Computed properties of Ca2Cu3Al (P63/mmc)

Ca2Cu3Al was built from Ca2Zn3Al (P63/mmc; itself a constructed crystal) by replacing Zn by Cu.

We optimised the atoms and lattice with plane-wave r2SCAN in our DFT code, keeping the symmetry. For comparison we relaxed it with the hybrid HSE06 (our DFT code), PBEsol (our DFT code) and the machine-learned potential PET-MAD-S 1.6.

Computing times, on virtual CPUs of a shared AMD EPYC server
Method | k-points | One run
r2SCAN (our DFT code) | 6×6×4 | 45 s on 1 CPU
r2SCAN (VASP) | 6×6×4 | not given
PBEsol (our DFT code) | 6×6×4 | 36 s on 1 CPU
OFR2 (VASP) | 6×6×4 | not given
r2SCAN+D4 (our DFT code) | 6×6×4 | 33 s on 1 CPU
HSE06 (our DFT code) | 6×6×4 | 42 s on 8 CPUs
HSEsol (our DFT code) | 6×6×4 | 53 s on 6 CPUs
PET-MAD-S 1.6 | n/a | under 1 s on 1 CPU
One run is the wall time to compute the 12-atom cell from scratch, at fixed geometry with those k-points, plus any analysis of its bands, orbitals and charges, which differs between methods.

r2SCAN: This metal's shear constants change too much with the k-mesh or smearing to give. HSE06 tends to make a metal's bands too wide and its moments too large, so a GGA is often nearer to measurement. The density of states is a broadened average over interpolated bands, and can be 20% or more from the value at the Fermi level itself.

Formation energy (eV/atom): r2SCAN gives −0.184, HSE06 gives −0.172, PBEsol gives −0.182, PET-MAD-S 1.6 gives −0.173
Volume per atom (Å³): r2SCAN gives 18.06, HSE06 gives 18.93, PBEsol gives 17.59, PET-MAD-S 1.6 gives 18.09
Bulk modulus (GPa): r2SCAN gives 66, PBEsol gives 69, PET-MAD-S 1.6 gives 58
Density of states within 0.4 eV of E_F (states/eV per atom): r2SCAN gives 0.45, HSE06 gives 0.37, PBEsol gives 0.49

It has no band gap in r2SCAN. It has none in HSE06 or HSEsol either.

At 0 K, PBEsol finds no imaginary vibration at the zone centre.

data_Ca2Cu3Al
_symmetry_space_group_name_H-M 'P63/mmc'
_symmetry_Int_Tables_number 194
_cell_length_a 5.426
_cell_length_b 5.426
_cell_length_c 8.499
_cell_angle_alpha 90
_cell_angle_beta 90
_cell_angle_gamma 120
loop_
_atom_site_label
_atom_site_fract_x
_atom_site_fract_y
_atom_site_fract_z
Al1 0 0 0
Ca1 0.3333 0.6667 0.0581
Cu1 0.3284 0.1642 0.25